Relaxed structures: F-43m ScPtSb(100) on I-43m Ca4Al6O13(100)

4 cells of ScPtSb(100) on 1 of Ca4Al6O13(100), with [011] along [001]; the film is strained by −2.0% and −2.0% in the plane and +2.3% along its normal. The learned potential PET-MAD placed the film on the substrate, for up to three pairs of terminations. DFT then relaxed up to 6 Å on each side of the interface, with the rest of the substrate held and the rest of the film rigid, and the same atoms of each slab alone.

The interface (30 Al, 20 Ca, 65 O, 28 Pt, 28 Sb and 28 Sc atoms), relaxed in r2SCAN+rVV10:
199
Lattice="8.7841 0 0 0 8.7841 0 0 0 57.6" pbc="T T F"
O 0.798 2.04 6.596
Ca 3.032 1.887 6.672
Al 0.293 3.564 7.166
O 1.289 4.854 7.598
O 4.991 1.2 7.692
Ca 7.353 1.173 7.795
O 7.483 3.464 7.755
O 5.714 5.687 8.254
O 3.197 3.094 8.42
Al 2.229 4.425 9.001
Al 6.621 4.373 8.975
Al 4.478 2.107 9.112
Al 4.611 6.43 9.268
O 8.444 0.33 9.443
O 3.149 5.717 9.769
O 5.654 3.172 9.852
O 7.582 5.138 10.233
O 3.624 1.178 10.333
O 1.282 3.696 10.297
Ca 1.317 1.418 10.442
O 5.221 7.58 10.356
Ca 7.533 7.421 10.462
Al 0.001 4.402 11.256
Al 4.389 8.777 11.347
Ca 5.776 3.036 12.115
Ca 2.992 5.713 12.119
O 0.766 5.644 12.233
O 5.582 0.815 12.318
O 8.02 3.184 12.256
O 3.183 7.943 12.302
O 1.229 1.229 12.704
O 7.555 7.555 12.704
Al 2.196 0 13.491
Al 6.588 0 13.491
Al 0 2.196 13.491
O 4.392 4.392 13.491
Al 0 6.588 13.491
O 7.555 1.229 14.278
O 1.229 7.555 14.278
O 3.163 0.787 14.72
O 0.787 3.163 14.72
O 7.997 5.621 14.72
O 5.621 7.997 14.72
Ca 3.043 3.043 14.84
Ca 5.742 5.742 14.84
Al 4.392 0 15.687
Al 0 4.392 15.687
Ca 7.434 1.349 16.533
Ca 1.349 7.434 16.533
O 5.179 1.229 16.654
O 7.555 3.605 16.654
O 1.229 5.179 16.654
O 3.605 7.555 16.654
O 3.163 3.163 17.096
O 5.621 5.621 17.096
O 0 0 17.883
Al 4.392 2.196 17.883
Al 2.196 4.392 17.883
Al 6.588 4.392 17.883
Al 4.392 6.588 17.883
O 5.621 3.163 18.67
O 3.163 5.621 18.67
O 3.605 1.229 19.112
O 1.229 3.605 19.112
O 7.555 5.179 19.112
O 5.179 7.555 19.112
Ca 1.349 1.349 19.232
Ca 7.434 7.434 19.232
Al 4.392 0 20.079
Al 0 4.392 20.079
Ca 5.742 3.043 20.925
Ca 3.043 5.742 20.925
O 5.621 0.787 21.046
O 7.997 3.163 21.046
O 0.787 5.621 21.046
O 3.163 7.997 21.046
O 1.229 1.229 21.488
O 7.555 7.555 21.488
Al 2.196 0 22.275
Al 6.588 0 22.275
Al 0 2.196 22.275
O 4.392 4.392 22.275
Al 0 6.588 22.275
O 7.555 1.229 23.062
O 1.229 7.555 23.062
O 0.749 3.095 23.541
O 5.537 7.926 23.484
O 3.186 0.74 23.589
O 8.115 5.764 23.606
Ca 3.021 3.046 23.677
Ca 5.835 5.661 23.659
Al 0.056 4.412 24.433
Al 4.341 8.614 24.606
O 7.366 3.992 25.224
O 1.508 4.995 25.219
Ca 1.059 7.192 25.193
Ca 7.43 1.706 25.282
O 5.305 0.762 25.783
O 3.316 7.631 25.769
O 5.314 5.676 25.858
O 3.187 2.819 25.964
O 8.601 8.736 26.204
Al 2.07 4.061 26.592
Al 6.456 4.555 26.64
Al 4.525 2.013 26.82
O 0.7 2.989 26.929
Al 4.038 6.395 26.859
Ca 1.712 0.933 27.019
O 5.844 3.03 27.053
Ca 6.837 8.458 27.53
O 2.781 5.322 27.636
O 7.643 4.793 28.04
O 3.705 1.252 28.161
Al 8.327 3.122 28.226
O 7.435 1.617 28.512
Pt 5.329 5.892 28.957
Pt 0.98 1.323 29.692
Sc 2.99 5.673 29.924
Sc 3.498 1.355 30.112
Sc 7.673 5.611 30.137
Sb 0.954 7.673 30.374
Sc 7.236 1.374 30.475
Sb 5.336 3.658 30.467
Sb 5.373 7.954 30.512
Sb 0.983 3.716 30.584
Pt 3.196 3.562 32.043
Pt 3.172 7.865 31.965
Pt 7.558 7.863 32.039
Pt 7.531 3.555 32.092
Sb 3.161 1.309 33.556
Sb 7.551 1.306 33.633
Sb 3.156 5.729 33.612
Sb 7.555 5.727 33.648
Sc 0.987 7.9 33.603
Sc 5.347 7.88 33.64
Sc 0.974 3.512 33.663
Sc 5.339 3.522 33.651
Pt 0.963 1.314 35.242
Pt 5.355 1.314 35.242
Pt 0.963 5.706 35.242
Pt 5.355 5.706 35.242
Sc 3.159 1.314 36.862
Sc 7.551 1.314 36.862
Sb 0.963 3.51 36.862
Sb 5.355 3.51 36.862
Sc 3.159 5.706 36.862
Sc 7.551 5.706 36.862
Sb 0.963 7.902 36.862
Sb 5.355 7.902 36.862
Pt 3.159 3.51 38.483
Pt 7.551 3.51 38.483
Pt 3.159 7.902 38.483
Pt 7.551 7.902 38.483
Sb 3.159 1.314 40.103
Sb 7.551 1.314 40.103
Sc 0.963 3.51 40.103
Sc 5.355 3.51 40.103
Sb 3.159 5.706 40.103
Sb 7.551 5.706 40.103
Sc 0.963 7.902 40.103
Sc 5.355 7.902 40.103
Pt 0.963 1.314 41.724
Pt 5.355 1.314 41.724
Pt 0.963 5.706 41.724
Pt 5.355 5.706 41.724
Sc 3.159 1.314 43.344
Sc 7.551 1.314 43.344
Sb 0.963 3.51 43.344
Sb 5.355 3.51 43.344
Sc 3.159 5.706 43.344
Sc 7.551 5.706 43.344
Sb 0.963 7.902 43.344
Sb 5.355 7.902 43.344
Pt 3.159 3.51 44.964
Pt 7.551 3.51 44.964
Pt 3.159 7.902 44.964
Pt 7.551 7.902 44.964
Sb 3.16 1.314 46.564
Sb 7.552 1.32 46.563
Sc 0.97 3.514 46.582
Sc 5.352 3.515 46.583
Sb 3.16 5.712 46.563
Sb 7.553 5.706 46.564
Sc 0.96 7.907 46.583
Sc 5.362 7.907 46.582
Pt 0.964 1.319 48.178
Pt 5.357 1.317 48.178
Pt 0.965 5.709 48.178
Pt 5.356 5.711 48.178
Sc 3.159 1.325 49.731
Sc 7.553 1.312 49.734
Sc 3.161 5.704 49.734
Sc 7.552 5.717 49.731
Sb 1.143 3.515 49.915
Sb 5.173 3.514 49.91
Sb 0.781 7.906 49.91
Sb 5.535 7.907 49.915
Pt 7.549 3.517 51.006
Pt 3.156 7.909 51.006

The strained slab of F-43m ScPtSb(100) alone (28 Pt, 28 Sb and 28 Sc atoms), relaxed in r2SCAN+rVV10:
84
Lattice="8.7841 0 0 0 8.7841 0 0 0 35.84" pbc="T T F"
Pt 0.976 1.336 7.022
Pt 5.369 5.728 7.022
Sb 5.368 3.365 8.12
Sb 0.976 3.698 8.121
Sb 0.976 7.757 8.12
Sb 5.368 8.09 8.121
Sc 3.206 1.335 8.289
Sc 7.53 1.335 8.289
Sc 3.139 5.727 8.289
Sc 7.598 5.727 8.289
Pt 3.172 3.531 9.873
Pt 7.564 3.531 9.873
Pt 3.172 7.923 9.873
Pt 7.564 7.923 9.873
Sc 0.976 3.526 11.428
Sc 5.368 3.537 11.428
Sc 0.976 7.929 11.428
Sc 5.368 7.918 11.428
Sb 3.173 1.335 11.461
Sb 7.562 1.335 11.461
Sb 3.17 5.727 11.461
Sb 7.565 5.727 11.461
Pt 0.975 1.335 13.059
Pt 5.367 1.335 13.059
Pt 0.975 5.727 13.059
Pt 5.367 5.727 13.059
Sc 3.171 1.335 14.679
Sc 7.564 1.335 14.679
Sb 0.975 3.531 14.679
Sb 5.367 3.531 14.679
Sc 3.171 5.727 14.679
Sc 7.564 5.727 14.679
Sb 0.975 7.923 14.679
Sb 5.367 7.923 14.679
Pt 3.171 3.531 16.3
Pt 7.564 3.531 16.3
Pt 3.171 7.923 16.3
Pt 7.564 7.923 16.3
Sb 3.171 1.335 17.92
Sb 7.564 1.335 17.92
Sc 0.975 3.531 17.92
Sc 5.367 3.531 17.92
Sb 3.171 5.727 17.92
Sb 7.564 5.727 17.92
Sc 0.975 7.923 17.92
Sc 5.367 7.923 17.92
Pt 0.975 1.335 19.54
Pt 5.367 1.335 19.54
Pt 0.975 5.727 19.54
Pt 5.367 5.727 19.54
Sc 3.171 1.335 21.161
Sc 7.564 1.335 21.161
Sb 0.975 3.531 21.161
Sb 5.367 3.531 21.161
Sc 3.171 5.727 21.161
Sc 7.564 5.727 21.161
Sb 0.975 7.923 21.161
Sb 5.367 7.923 21.161
Pt 3.171 3.531 22.781
Pt 7.564 3.531 22.781
Pt 3.171 7.923 22.781
Pt 7.564 7.923 22.781
Sb 3.173 1.335 24.381
Sb 7.565 1.341 24.38
Sc 0.982 3.536 24.399
Sc 5.364 3.536 24.4
Sb 3.173 5.734 24.38
Sb 7.565 5.727 24.381
Sc 0.972 7.928 24.4
Sc 5.374 7.928 24.399
Pt 0.976 1.34 25.995
Pt 5.369 1.338 25.995
Pt 0.977 5.73 25.995
Pt 5.368 5.732 25.995
Sc 3.172 1.346 27.548
Sc 7.564 5.738 27.548
Sc 7.565 1.333 27.551
Sc 3.173 5.725 27.551
Sb 1.155 3.536 27.732
Sb 5.185 3.535 27.727
Sb 0.793 7.927 27.727
Sb 5.547 7.928 27.732
Pt 7.561 3.538 28.823
Pt 3.169 7.93 28.823
